Relaxed point defects in K2Sn2O3 (C2/m)

Each is one defect in a periodic cell, named by the atoms that it adds and removes. Nearby atoms may have rearranged, and its site needn't be the most stable one. Unless it was free, the lattice is the bulk crystal's, which may come from another functional.

O in place of one Sn atom (K16O25Sn15, charge -3, atomic moments summing to 0.7 μB), loosely relaxed in r2SCAN+rVV10:
56
Lattice="-11.5638 0 0.0411 5.762 8.312 5.9216 -5.762 8.312 -5.9216" pbc="T T T"
O -7.4 8.299 -4.518
K -4.52 8.278 -4.495
Sn -7.216 10.342 -4.431
K -10.23 8.445 -4.065
O -11.775 10.44 -3.156
O -5.773 6.173 -3.028
O -11.764 6.339 -2.907
O -5.801 10.392 -2.938
K -12.856 12.367 -1.634
K -13.014 4.117 -1.529
K -7.087 4.175 -1.462
Sn -10.264 5.975 -1.51
Sn -4.4 6.199 -1.504
O -9.742 7.846 -1.495
K -7.292 8.472 -1.466
Sn -4.301 10.407 -1.507
O -4.097 12.458 -1.452
Sn -10.112 2.032 -1.379
Sn -4.373 2.095 -1.438
K -12.483 8.603 -1.38
K -7.18 12.313 -1.372
O -4.203 4.163 -1.325
O -5.949 1.948 -0.152
O -5.843 6.427 -0.052
O -0.068 2.168 0.004
O -0.062 6.016 0.04
O -8.526 10.38 0.037
O -11.634 14.464 -0.034
O -5.554 10.319 0.101
O -0.584 10.715 0.116
O -5.733 14.623 0.051
K -10.284 8.629 0.975
K -10.202 12.195 1.228
O -7.535 4.258 1.27
Sn -7.367 2.146 1.355
Sn -7.262 6.278 1.434
Sn -7.127 10.454 1.433
K -4.486 12.484 1.438
Sn -1.446 14.56 1.443
K -4.627 4.069 1.488
K 1.317 4.155 1.529
Sn -1.494 6.227 1.464
O -1.682 8.253 1.53
Sn -7.253 14.514 1.456
K -4.416 8.308 1.567
O -7.328 12.482 1.592
Sn -1.584 10.34 1.739
O -5.811 6.233 2.908
O 0.164 10.321 2.887
O -0.189 6.038 3.041
O -5.714 10.418 3.021
Sn -4.436 6.232 4.433
Sn 1.334 6.178 4.398
K -1.408 8.237 4.395
K -7.112 8.332 4.476
O -4.19 8.256 4.509

K in place of one O atom (K17O23Sn16, charge +1), relaxed in r2SCAN+rVV10:
56
Lattice="-11.5638 0 0.0411 5.762 8.312 5.9216 -5.762 8.312 -5.9216" pbc="T T T"
K -15.944 8.195 -4.534
Sn -7.191 6.385 -4.406
K -10.217 8.275 -4.308
O -7.326 8.468 -4.341
O -11.565 6.26 -2.925
O -5.77 6.347 -2.931
O -11.562 10.388 -2.92
K -5.844 10.378 -2.926
K -12.959 4.243 -1.596
Sn -4.344 6.195 -1.452
O -4.258 12.328 -1.548
K -12.91 12.505 -1.524
Sn -4.375 14.411 -1.475
Sn -10.195 2.055 -1.39
K -7.037 4.118 -1.433
O -4.146 4.141 -1.449
Sn -10.182 6.289 -1.409
K -12.833 8.296 -1.382
Sn -10.184 10.374 -1.407
Sn -10.167 14.577 -1.412
K -7.266 8.136 -1.334
O -9.969 8.326 -1.347
K -7.185 12.619 -1.297
Sn -3.838 10.437 -0.787
O -5.802 10.241 -0.101
O -5.71 1.927 0.038
O -0.054 6.128 -0.001
O -5.748 6.321 0.043
O -0.073 10.549 -0.002
O -0.042 14.495 0.014
O -5.764 14.614 0.028
O -0.006 2.228 0.139
Sn -1.981 2.034 0.778
O -7.402 4.134 1.438
K -10.112 4.3 1.447
Sn -7.17 2.088 1.481
K -4.528 4.168 1.463
Sn -7.184 6.168 1.496
Sn -1.458 6.274 1.491
O -1.656 8.328 1.461
K 1.228 8.35 1.47
Sn -7.175 10.418 1.469
Sn -1.485 10.392 1.494
O -7.397 12.465 1.46
Sn -7.199 14.521 1.499
K 1.333 12.449 1.569
K -4.488 12.575 1.628
K -4.406 8.232 1.664
O -5.792 6.198 3.004
O -0.035 6.152 2.975
O -5.801 10.393 2.999
O -0.036 10.397 2.977
K -7.114 8.197 4.347
K -1.378 8.343 4.386
Sn 1.435 10.389 4.438
O -4.209 8.32 4.534

K in place of one O atom (K17O23Sn16, charge +3), relaxed in r2SCAN+rVV10:
56
Lattice="-11.5638 0 0.0411 5.762 8.312 5.9216 -5.762 8.312 -5.9216" pbc="T T T"
K -15.944 8.217 -4.573
Sn -7.196 6.398 -4.407
O -7.408 8.51 -4.416
K -10.257 8.256 -4.301
O -11.586 6.271 -2.913
O -5.787 6.476 -2.927
O -11.547 10.387 -2.919
K -5.996 10.33 -2.82
K -12.978 4.286 -1.622
Sn -4.406 2.164 -1.471
O -4.192 4.183 -1.497
O -4.211 12.309 -1.481
K -12.847 12.522 -1.524
Sn -4.362 14.424 -1.463
Sn -10.197 2.053 -1.422
K -7.099 4.171 -1.414
Sn -4.374 6.243 -1.448
Sn -10.183 6.267 -1.414
K -12.813 8.26 -1.401
Sn -10.143 10.342 -1.442
Sn -10.161 14.582 -1.398
O -9.979 8.306 -1.333
K -7.198 12.688 -1.26
K -7.318 8.082 -1.245
Sn -3.785 10.495 -0.716
O -5.691 10.217 -0.075
O -5.746 1.944 0.031
O -0.038 6.099 0.006
O -5.764 6.301 0.049
O 0.002 10.549 0.002
O -0.057 14.529 0.016
O -5.746 14.619 0.035
O -0.092 2.211 0.074
Sn -2.018 1.989 0.644
K -10.097 4.266 1.437
Sn -7.179 2.098 1.513
O -7.405 4.128 1.452
K -4.536 4.193 1.478
Sn -7.184 6.156 1.52
Sn -1.424 6.232 1.495
O -1.605 8.291 1.464
K 1.294 8.286 1.461
Sn -1.396 10.311 1.45
Sn -7.158 10.426 1.463
O -7.37 12.463 1.451
K 1.36 12.507 1.537
Sn -7.202 14.53 1.498
K -4.391 8.183 1.67
K -4.496 12.633 1.679
O -0.013 6.086 2.985
O -5.764 6.176 3.003
O -5.798 10.391 2.983
O -0.052 10.4 2.976
K -7.093 8.148 4.275
K -1.398 8.31 4.412
O -4.216 8.329 4.516

K in place of one O atom (K17O23Sn16, charge -1), loosely relaxed in r2SCAN+rVV10:
56
Lattice="-11.5638 0 0.0411 5.762 8.312 5.9216 -5.762 8.312 -5.9216" pbc="T T T"
O -7.235 8.489 -4.802
Sn -7.218 6.42 -4.473
K -4.387 8.241 -4.365
K -10.198 8.29 -4.367
Sn -12.912 10.402 -4.387
Sn -7.71 10.261 -3.701
O -5.652 10.466 -3.15
O -11.425 10.37 -2.971
O -11.554 6.261 -2.945
O -5.84 6.358 -2.942
O -4.207 4.156 -1.55
K -13.045 4.323 -1.642
Sn -4.401 6.188 -1.501
Sn -4.387 10.429 -1.514
Sn -4.362 14.519 -1.469
K -7.093 4.161 -1.442
Sn -10.148 6.236 -1.425
K -12.791 8.352 -1.39
Sn -10.066 10.382 -1.394
K -12.86 12.408 -1.443
K -7.104 12.533 -1.381
O -4.142 12.476 -1.437
O -9.967 8.281 -1.281
K -7.241 8.162 -1.221
K -0.108 2.103 -0.07
O -5.795 1.969 -0.004
O -0.047 5.972 -0.021
O -5.776 6.24 0.026
O -5.803 10.305 -0.013
O -0.021 10.406 -0.016
O -0.021 14.432 0.002
O -5.785 14.66 0.009
K -4.357 8.201 1.322
O -1.621 8.29 1.3
K 1.195 8.352 1.418
Sn -1.517 10.391 1.436
K -4.463 12.527 1.406
K -4.473 4.159 1.455
Sn -7.171 6.163 1.535
Sn -1.449 6.238 1.484
Sn -7.183 10.44 1.522
K 1.278 12.42 1.472
O -7.415 12.488 1.453
Sn -7.201 14.534 1.489
O -7.372 4.138 1.557
K 1.454 4.279 1.612
O -5.735 6.292 2.985
O 0.014 6.265 2.953
O -0.104 10.368 2.971
O -5.881 10.439 3.122
Sn -3.837 10.262 3.778
K -7.195 8.183 4.333
K -1.361 8.284 4.377
Sn 1.357 10.413 4.409
Sn -4.367 6.375 4.522
O -4.344 8.435 4.762

K in place of one O atom (K17O23Sn16, charge +2, atomic moments summing to 0.6 μB), relaxed in r2SCAN+rVV10:
56
Lattice="-11.5638 0 0.0411 5.762 8.312 5.9216 -5.762 8.312 -5.9216" pbc="T T T"
K -15.941 8.172 -4.562
Sn -7.194 6.379 -4.411
O -7.342 8.477 -4.355
K -10.241 8.264 -4.304
O -11.581 6.271 -2.918
O -5.776 6.362 -2.938
O -11.564 10.388 -2.92
K -5.823 10.377 -2.928
K -12.966 4.262 -1.599
Sn -4.365 2.111 -1.468
Sn -4.358 6.207 -1.454
O -4.24 12.31 -1.537
K -12.885 12.515 -1.535
Sn -4.371 14.41 -1.469
Sn -10.196 2.05 -1.399
K -7.066 4.144 -1.427
O -4.162 4.152 -1.445
Sn -10.184 6.289 -1.414
K -12.829 8.285 -1.391
Sn -10.18 10.365 -1.42
Sn -10.167 14.574 -1.415
K -7.282 8.133 -1.325
O -9.971 8.325 -1.344
K -7.187 12.628 -1.28
Sn -3.827 10.475 -0.728
O -5.768 10.247 -0.091
O -5.733 1.931 0.04
O -0.048 6.128 0.001
O -5.757 6.328 0.037
O -0.058 10.545 0
O -0.053 14.501 0.007
O -5.754 14.603 0.033
O -0.034 2.218 0.127
Sn -1.982 1.995 0.735
O -7.401 4.139 1.432
K -10.096 4.314 1.426
Sn -7.182 2.1 1.495
K -4.537 4.181 1.468
Sn -7.185 6.172 1.496
Sn -1.442 6.265 1.492
O -1.643 8.319 1.463
K 1.258 8.325 1.465
Sn -7.173 10.424 1.475
Sn -1.441 10.361 1.492
O -7.392 12.465 1.466
Sn -7.203 14.524 1.497
K 1.345 12.472 1.555
K -4.405 8.211 1.671
K -4.501 12.607 1.675
O -0.026 6.136 2.98
O -5.784 6.192 2.997
O -5.805 10.393 3
O -0.031 10.396 2.98
K -7.109 8.171 4.312
K -1.388 8.319 4.401
O -4.216 8.321 4.526

K in place of one Sn atom (K17O24Sn15, charge -1), loosely relaxed in r2SCAN+rVV10:
56
Lattice="-11.5638 0 0.0411 5.762 8.312 5.9216 -5.762 8.312 -5.9216" pbc="T T T"
O -7.4 8.302 -4.493
K -4.481 8.294 -4.481
Sn -7.196 6.255 -4.444
Sn -7.204 10.343 -4.426
K -10.22 8.364 -4.204
O -11.674 10.455 -3.062
O -5.778 6.227 -2.955
O -11.586 6.187 -2.937
O -5.805 10.402 -2.929
Sn -4.361 2.087 -1.456
K -12.949 4.165 -1.497
Sn -4.355 6.2 -1.464
K -7.126 8.249 -1.519
Sn -4.354 10.412 -1.465
K -12.898 12.354 -1.519
Sn -4.339 14.527 -1.454
K -7.079 4.123 -1.435
O -4.146 4.156 -1.416
Sn -10.128 6.127 -1.44
O -9.756 8.068 -1.386
K -12.571 8.49 -1.365
K -9.794 10.592 -1.412
K -6.958 12.545 -1.42
O -4.152 12.465 -1.413
Sn -10.178 14.529 -1.443
O -5.795 1.946 -0.025
O -0.058 2.172 0.001
O -0.025 6.067 0.011
O -5.769 6.365 0.019
O -5.797 10.286 0.001
O -0.014 14.437 0.004
O -5.769 14.656 0.022
O -0.153 10.634 0.151
O -7.488 4.211 1.341
K 1.226 8.368 1.298
Sn -7.266 2.127 1.43
K -4.582 4.13 1.408
O -7.46 12.463 1.386
K 1.362 4.151 1.522
Sn -7.219 6.225 1.486
Sn -1.415 6.262 1.485
O -1.661 8.285 1.452
Sn -7.205 10.424 1.488
K -4.497 12.469 1.477
Sn -7.205 14.523 1.502
K -4.399 8.302 1.561
Sn -1.496 10.374 1.566
K 1.315 12.446 1.591
O -5.799 6.196 2.98
O 0.014 6.241 2.981
O -5.818 10.382 2.991
O -0.014 10.361 3.016
K -1.4 8.316 4.402
K -7.109 8.287 4.513
O -4.201 8.252 4.504
Sn -4.403 10.319 4.501

Sn in place of one O atom (K16O23Sn17, charge +2), loosely relaxed in r2SCAN+rVV10:
56
Lattice="-11.5638 0 0.0411 5.762 8.312 5.9216 -5.762 8.312 -5.9216" pbc="T T T"
K -16.015 8.307 -4.547
Sn -7.189 6.278 -4.428
O -7.374 8.333 -4.45
K -10.161 8.283 -4.33
Sn -12.962 10.439 -4.312
O -5.643 10.472 -3.079
O -5.72 6.216 -2.992
O -11.774 6.374 -2.892
O -11.489 10.393 -2.831
K -6.66 8.429 -1.773
K -1.657 3.86 -1.679
Sn -10.448 5.398 -1.727
Sn -4.342 6.186 -1.471
Sn -4.274 10.485 -1.547
K -12.992 12.528 -1.487
K -7.049 12.489 -1.51
O -4.113 12.521 -1.5
Sn -4.501 2.137 -1.367
K -7.141 4.19 -1.422
K -12.895 8.375 -1.405
O -4.271 4.16 -1.288
Sn -10.163 10.571 -1.289
Sn -9.248 7.552 -0.526
O -11.608 2.19 -0.062
O -5.734 10.336 -0.091
O -5.757 6.438 0.006
O -0.057 14.406 -0.027
O -5.722 14.617 0.046
O -5.826 1.915 0.14
O -11.038 6.564 0.056
O -0.013 10.561 0.114
K -4.507 12.377 1.25
Sn -1.223 6.344 1.316
Sn -1.383 2.075 1.433
O -7.421 4.182 1.432
Sn -7.235 6.204 1.356
O -1.594 8.339 1.433
Sn -7.186 10.399 1.36
O -7.423 12.448 1.429
Sn -7.264 14.492 1.398
K 1.411 4.13 1.51
K -4.475 4.178 1.485
K -4.388 8.317 1.52
Sn -1.52 10.411 1.524
K 1.346 12.502 1.595
K 1.155 8.569 2.02
O -5.845 10.299 2.902
O -0.074 6.254 2.979
O -6.035 6.378 2.951
O -0.207 10.513 3.098
Sn -4.538 6.23 4.394
Sn 1.39 6.233 4.44
Sn -4.422 10.297 4.383
O -4.214 8.228 4.485
K -7.159 8.342 4.53
K -1.495 8.296 4.454

Sn in place of one O atom (K16O23Sn17, charge +4), loosely relaxed in r2SCAN+rVV10:
56
Lattice="-11.5638 0 0.0411 5.762 8.312 5.9216 -5.762 8.312 -5.9216" pbc="T T T"
O -7.384 8.31 -4.532
K -4.467 8.307 -4.543
K -10.192 8.319 -4.431
O -5.736 6.188 -3.035
O -5.735 10.428 -3.048
O -11.74 6.143 -2.774
O -11.686 10.536 -2.801
K -6.761 8.312 -1.809
K -13.139 3.97 -1.604
Sn -10.154 5.79 -1.646
Sn -10.131 10.917 -1.648
K -13.147 12.625 -1.608
K -7.083 4.165 -1.485
Sn -4.361 6.229 -1.513
K -12.943 8.332 -1.542
Sn -4.339 10.386 -1.547
K -7.047 12.458 -1.501
Sn -4.432 2.196 -1.353
O -4.22 4.202 -1.365
O -4.216 12.412 -1.383
Sn -4.423 14.414 -1.357
Sn -9.428 8.364 -0.267
O -0.075 2.268 -0.066
O -5.753 10.197 -0.054
O -0.092 14.265 -0.053
O -5.793 6.425 -0.039
O -5.808 2.004 0.119
O -10.904 6.839 0.092
O -10.92 9.88 0.072
O -5.766 14.57 0.15
Sn -1.137 6.362 1.296
Sn -7.228 10.341 1.308
Sn -1.148 10.302 1.302
Sn -1.446 2.053 1.448
O -7.508 4.245 1.353
K -4.512 4.337 1.352
Sn -7.257 6.276 1.351
K -4.494 12.28 1.354
O -7.498 12.358 1.387
Sn -7.277 2.215 1.494
K -4.356 8.292 1.503
O -1.572 8.33 1.527
Sn -7.28 14.404 1.479
Sn -1.447 14.572 1.471
K 1.36 4.114 1.566
K 1.366 12.503 1.602
K 1.271 8.312 2.431
O -5.968 6.352 2.921
O -6.014 10.198 2.917
O -0.099 6.174 3.036
O -0.104 10.456 3.038
Sn -4.567 6.26 4.403
Sn -4.561 10.298 4.38
K -1.519 8.306 4.464
K 4.339 8.291 4.504
O -4.284 8.273 4.573

Sn in place of one O atom (K16O23Sn17, charge -2), loosely relaxed in r2SCAN+rVV10:
56
Lattice="-11.5638 0 0.0411 5.762 8.312 5.9216 -5.762 8.312 -5.9216" pbc="T T T"
K -15.974 8.314 -4.561
O -7.134 8.316 -4.596
Sn -7.115 6.279 -4.395
K -10.256 8.299 -4.393
Sn -7.118 10.352 -4.416
O -5.584 6.117 -2.997
O -11.814 6.22 -2.954
O -5.584 10.523 -3.019
O -11.778 10.429 -2.925
K -6.203 8.326 -1.694
K -13.025 3.961 -1.576
Sn -4.203 10.574 -1.468
K -12.975 12.64 -1.536
Sn -10.099 2.092 -1.431
K -7.126 4.25 -1.419
Sn -10.41 5.864 -1.435
Sn -4.219 6.055 -1.438
K -12.821 8.303 -1.355
Sn -10.355 10.692 -1.403
K -7.108 12.385 -1.435
O -4.1 12.591 -1.383
Sn -10.092 14.523 -1.424
O -4.147 4.037 -1.347
Sn -9.145 8.241 -1.226
O -11.582 2.239 0.004
O -0.4 5.889 -0.026
O -5.627 10.35 0.015
O -0.308 10.68 0.034
O -11.552 14.406 0.03
O -5.867 14.646 0.02
O -5.859 1.952 0.053
O -5.629 6.304 0.05
O -7.482 4.247 1.359
Sn -7.145 10.327 1.442
O -7.493 12.378 1.369
Sn -7.361 14.441 1.438
Sn -7.34 2.19 1.471
K -4.565 4.11 1.5
K 1.337 4.255 1.49
Sn -7.159 6.305 1.467
O -1.661 8.306 1.46
K 1.327 12.375 1.51
K -4.562 12.519 1.475
Sn -1.589 6.238 1.558
K -4.398 8.308 1.647
Sn -1.599 10.38 1.556
K 1.154 8.338 1.678
O -5.729 6.189 2.991
O -0.065 6.202 2.963
O -5.722 10.416 2.968
O -0.115 10.431 3.003
K -1.504 8.311 4.438
Sn 1.315 6.29 4.473
K -7.011 8.305 4.514
O -4.19 8.308 4.517
Sn 1.297 10.335 4.486

Sn in place of one O atom (K16O23Sn17, charge +1, atomic moments summing to 0.6 μB), loosely relaxed in r2SCAN+rVV10:
56
Lattice="-11.5638 0 0.0411 5.762 8.312 5.9216 -5.762 8.312 -5.9216" pbc="T T T"
K -4.455 8.32 -4.561
O -7.362 8.326 -4.456
Sn -7.178 6.271 -4.42
K -10.215 8.275 -4.348
Sn -13.015 10.465 -4.347
O -5.658 10.482 -3.077
O -5.726 6.212 -2.966
O -11.89 6.353 -2.92
O -11.59 10.429 -2.849
Sn -10.473 5.464 -1.779
K -1.648 3.864 -1.689
K -6.66 8.414 -1.741
Sn -4.272 10.485 -1.558
K -12.961 12.548 -1.485
K -7.052 12.467 -1.519
O -4.099 12.517 -1.492
Sn -4.372 14.541 -1.459
Sn -4.49 2.132 -1.356
K -7.145 4.226 -1.392
Sn -4.364 6.186 -1.424
K -12.917 8.392 -1.426
Sn -10.162 14.535 -1.43
O -4.263 4.156 -1.28
Sn -10.205 10.583 -1.346
Sn -9.401 7.751 -0.745
O -11.623 2.207 -0.059
O -5.717 10.322 -0.086
O -5.787 6.426 0.039
O -11.094 6.613 -0.006
O -0.025 14.411 0.002
O -5.769 14.585 0.034
O -5.84 1.903 0.127
O -0.034 10.586 0.105
K -4.519 12.357 1.249
Sn -1.206 6.345 1.306
Sn -1.401 2.072 1.434
O -7.425 4.195 1.41
O -1.589 8.331 1.45
Sn -7.169 10.354 1.373
O -7.44 12.402 1.417
Sn -7.337 14.452 1.36
K -4.507 4.186 1.508
K 1.417 4.172 1.486
Sn -7.212 6.249 1.506
Sn -1.502 10.401 1.533
K -4.373 8.281 1.563
K 1.339 12.48 1.595
K 1.245 8.528 1.997
O -5.809 10.295 2.908
O -5.785 6.214 2.982
O -0.031 6.248 2.96
O -0.171 10.496 3.09
K -1.479 8.298 4.445
Sn -4.401 10.322 4.409
K -7.088 8.282 4.516
O -4.201 8.259 4.539

Sn in place of one O atom (K16O23Sn17, charge +3, atomic moments summing to 0.6 μB), loosely relaxed in r2SCAN+rVV10:
56
Lattice="-11.5638 0 0.0411 5.762 8.312 5.9216 -5.762 8.312 -5.9216" pbc="T T T"
K -4.479 8.285 -4.55
O -7.38 8.296 -4.546
K -10.195 8.318 -4.424
O -5.752 6.178 -3.043
O -5.753 10.42 -3.039
O -11.833 6.274 -2.797
O -11.662 10.571 -2.83
K -6.815 8.301 -1.797
Sn -10.233 5.801 -1.688
K -13.072 3.984 -1.597
Sn -10.145 10.939 -1.612
K -13.153 12.604 -1.614
K -7.097 4.161 -1.493
Sn -4.371 6.231 -1.525
K -12.981 8.371 -1.52
Sn -4.378 10.377 -1.52
K -7.044 12.441 -1.474
Sn -4.401 2.201 -1.352
O -4.179 4.208 -1.386
O -4.219 12.407 -1.386
Sn -4.406 14.415 -1.356
Sn -9.544 8.327 -0.349
O -0.083 14.24 -0.062
O -11.587 2.215 -0.03
O -5.801 6.396 -0.049
O -11.061 9.927 0.033
O -5.813 10.202 -0.05
O -5.79 2.026 0.11
O -10.975 6.824 0.117
O -5.748 14.588 0.145
K -4.515 4.322 1.345
Sn -7.268 6.27 1.347
Sn -1.159 6.365 1.333
Sn -1.424 2.04 1.417
O -7.511 4.233 1.359
Sn -7.216 10.345 1.418
Sn -1.201 10.306 1.354
K -4.5 12.276 1.365
O -7.45 12.385 1.42
Sn -1.455 14.554 1.445
Sn -7.264 2.206 1.485
K 1.353 4.116 1.535
K -4.376 8.292 1.511
Sn -7.298 14.431 1.45
O -1.604 8.327 1.576
K 1.386 12.481 1.599
K 1.331 8.321 2.401
O -5.962 6.341 2.909
O -5.838 10.283 2.928
O -0.051 10.46 3.027
O -0.086 6.182 3.051
Sn -4.558 6.206 4.391
Sn -4.428 10.27 4.419
K -7.151 8.316 4.521
K -1.489 8.3 4.468
O -4.257 8.201 4.576

Sn in place of one O atom (K16O23Sn17, charge -1, atomic moments summing to 0.6 μB), loosely relaxed in r2SCAN+rVV10:
56
Lattice="-11.5638 0 0.0411 5.762 8.312 5.9216 -5.762 8.312 -5.9216" pbc="T T T"
K -15.986 8.314 -4.557
O -7.198 8.317 -4.479
Sn -7.115 6.271 -4.377
K -10.252 8.295 -4.364
Sn -7.118 10.364 -4.402
O -5.588 6.104 -2.99
O -11.766 6.241 -2.979
O -5.585 10.532 -3.017
O -11.743 10.405 -2.934
K -6.188 8.326 -1.701
K -13.046 3.949 -1.572
Sn -10.433 5.811 -1.46
Sn -4.202 10.588 -1.472
K -13 12.643 -1.532
Sn -10.127 2.075 -1.446
K -7.11 4.212 -1.424
Sn -4.217 6.041 -1.437
K -12.827 8.302 -1.368
Sn -10.374 10.74 -1.414
K -7.092 12.423 -1.444
O -4.11 12.605 -1.386
Sn -10.127 14.536 -1.434
O -4.155 4.024 -1.335
Sn -9.092 8.239 -1.182
O -0.042 2.218 -0.041
O -0.34 5.909 -0.02
O -5.623 10.355 0.01
O -0.249 10.673 0.044
O -0.021 14.424 -0.01
O -5.871 14.668 0.011
O -5.852 1.921 0.055
O -5.622 6.303 0.052
O -7.468 4.225 1.355
Sn -7.158 6.279 1.446
O -1.653 8.312 1.436
Sn -7.144 10.35 1.421
O -7.479 12.397 1.369
K -4.556 12.504 1.446
Sn -7.35 14.456 1.433
Sn -7.327 2.171 1.468
K -4.555 4.118 1.486
K 1.348 4.246 1.499
Sn -1.57 6.248 1.549
Sn -1.579 10.38 1.547
K 1.342 12.393 1.527
K -4.4 8.309 1.633
K 1.135 8.347 1.672
O -5.78 6.209 2.993
O -0.055 6.228 2.955
O -5.765 10.395 2.966
O -0.114 10.412 3.003
K -1.514 8.313 4.439
Sn 1.317 6.303 4.473
K -7.041 8.307 4.531
O -4.204 8.304 4.516
Sn 1.3 10.323 4.489

Sn in place of one K atom (K15O24Sn17, charge +1), loosely relaxed in r2SCAN+rVV10:
56
Lattice="-11.5638 0 0.0411 5.762 8.312 5.9216 -5.762 8.312 -5.9216" pbc="T T T"
Sn -16.282 8.316 -4.829
O -7.043 8.316 -4.484
K -10.167 8.31 -4.373
O -5.98 6.023 -2.882
O -11.574 6.268 -2.934
O -11.601 10.342 -2.933
O -5.981 10.603 -2.884
Sn -4.348 2.096 -1.477
K -12.969 4.196 -1.542
Sn -4.43 6.177 -1.526
Sn -10.16 6.27 -1.455
K -7.15 8.315 -1.494
Sn -10.175 10.355 -1.468
Sn -4.423 10.443 -1.538
K -12.973 12.428 -1.544
Sn -4.353 14.525 -1.47
K -7.088 4.096 -1.381
O -4.134 4.141 -1.426
K -12.922 8.308 -1.442
O -9.917 8.315 -1.4
K -7.084 12.536 -1.378
O -4.141 12.481 -1.426
O -5.741 1.949 0.022
O -11.569 6.076 0.029
O -11.557 10.547 0.037
O -5.754 14.675 0.022
O -5.74 6.347 0.058
O -5.727 10.279 0.051
O -11.368 1.956 0.177
O -11.357 14.674 0.18
K -4.504 4.144 1.424
O -1.646 8.313 1.399
K 1.298 8.318 1.422
K -4.499 12.482 1.418
Sn -1.429 14.544 1.449
Sn -7.205 2.1 1.464
Sn -1.44 2.089 1.453
O -7.392 4.164 1.48
Sn -7.2 6.207 1.491
Sn -1.405 6.271 1.479
K -4.394 8.311 1.466
Sn -7.189 10.426 1.479
Sn -1.408 10.358 1.475
O -7.386 12.468 1.472
Sn -7.201 14.532 1.481
K 1.406 4.19 1.564
K 1.412 12.437 1.565
O 0.001 6.276 2.963
O -0.011 10.356 2.969
O -5.835 6.281 3.06
O -5.835 10.341 3.055
Sn -4.344 6.237 4.427
K -7.154 8.313 4.429
K -1.355 8.315 4.415
Sn -4.352 10.383 4.429
O -4.186 8.313 4.776

One O vacancy (K32O47Sn32, charge +2), relaxed in r2SCAN+rVV10:
111
Lattice="-11.5638 8.312 0.0411 -11.5638 -8.312 0.0411 -0.0398 8.312 11.8843" pbc="T T T"
O -11.563 -2.196 0.044
O -5.783 -1.973 0.021
O -5.764 1.964 0.034
O -11.59 6.164 0.041
O -11.568 -6.121 0.145
O -17.358 1.968 0.064
Sn -13.285 -6.3 1.144
O -7.404 4.161 1.443
O -7.402 -4.159 1.457
K -10.146 -4.105 1.55
Sn -12.97 -2.054 1.523
Sn -7.2 -2.118 1.491
O -13.166 -0.018 1.481
K -10.263 0.001 1.49
O -1.588 0.063 1.506
Sn -12.971 2.029 1.511
Sn -18.764 2.114 1.539
Sn -7.2 2.124 1.498
K -16.056 4.15 1.508
K -4.54 4.207 1.489
Sn -7.204 6.204 1.497
Sn -12.993 6.274 1.515
K -10.26 8.267 1.453
K -4.476 -0.052 1.598
K -15.961 -0.004 1.597
K -10.19 4.152 1.583
O -11.549 -2.122 3.021
O -5.792 -2.078 2.992
O -17.367 2.069 3.042
O -11.574 2.078 3.013
O -5.78 2.086 2.983
O -5.792 6.234 2.992
O -11.597 6.276 3.005
K -12.957 0.003 4.443
K -18.672 4.208 4.427
K -7.186 4.159 4.428
Sn -10.153 -2.118 4.511
K -18.607 -0.051 4.536
K -7.091 0.005 4.517
Sn -15.948 2.031 4.526
Sn -4.383 2.042 4.486
Sn -10.176 2.127 4.515
O -21.559 4.093 4.522
K -12.884 4.155 4.536
O -9.981 4.173 4.545
Sn -10.177 6.209 4.503
Sn -15.948 6.274 4.534
Sn -4.379 6.263 4.487
K -13.001 8.26 4.476
K -12.887 -4.113 4.572
O -15.743 -0.006 4.582
O -15.745 8.315 4.568
Sn -9.863 10.456 4.881
O -11.578 10.275 5.882
O -11.558 -2.009 5.985
O -11.587 1.978 6.002
O -17.383 2.191 5.991
O -5.789 2.188 5.961
O -17.364 6.129 6.004
O -5.788 6.124 5.966
O -11.584 6.352 5.982
O -7.426 -0.007 7.388
Sn -7.21 2.037 7.433
O -1.601 4.14 7.357
O -13.204 4.16 7.414
K -10.29 4.157 7.431
Sn -1.43 6.187 7.406
Sn -7.208 6.252 7.433
O -7.435 8.302 7.378
K -4.503 8.295 7.407
Sn -7.208 10.318 7.413
Sn -12.983 10.417 7.448
K -10.2 0.008 7.516
Sn -13.011 2.123 7.464
K -4.417 4.148 7.505
K -15.989 4.162 7.538
Sn -13.002 6.203 7.453
Sn -18.776 6.269 7.478
K -16.073 8.312 7.455
K -10.205 8.231 7.595
K -10.285 12.545 7.557
O -5.812 2.078 8.934
O -5.812 6.233 8.932
O -0.03 6.233 8.913
O -11.552 10.384 8.903
O -5.812 10.39 8.934
O -11.636 2.083 9.008
O -17.375 6.234 8.977
O -11.594 6.234 8.955
K -12.982 4.237 10.314
K -12.902 -0.078 10.352
Sn -4.411 6.199 10.432
K -18.769 8.319 10.404
K -7.198 8.306 10.371
Sn -10.177 10.344 10.446
K -12.987 12.459 10.394
Sn -10.204 2.05 10.462
Sn -15.98 2.15 10.496
K -18.684 4.173 10.501
O -15.752 4.166 10.531
K -7.114 4.155 10.454
Sn -15.979 6.216 10.476
Sn -10.185 6.265 10.457
K -12.896 8.309 10.479
O -9.983 8.307 10.495
Sn -15.977 10.43 10.475
O -15.761 12.474 10.521
Sn -10.194 14.592 10.463
O -21.586 8.327 10.552
O -17.398 6.343 11.943
O -11.6 10.489 11.908
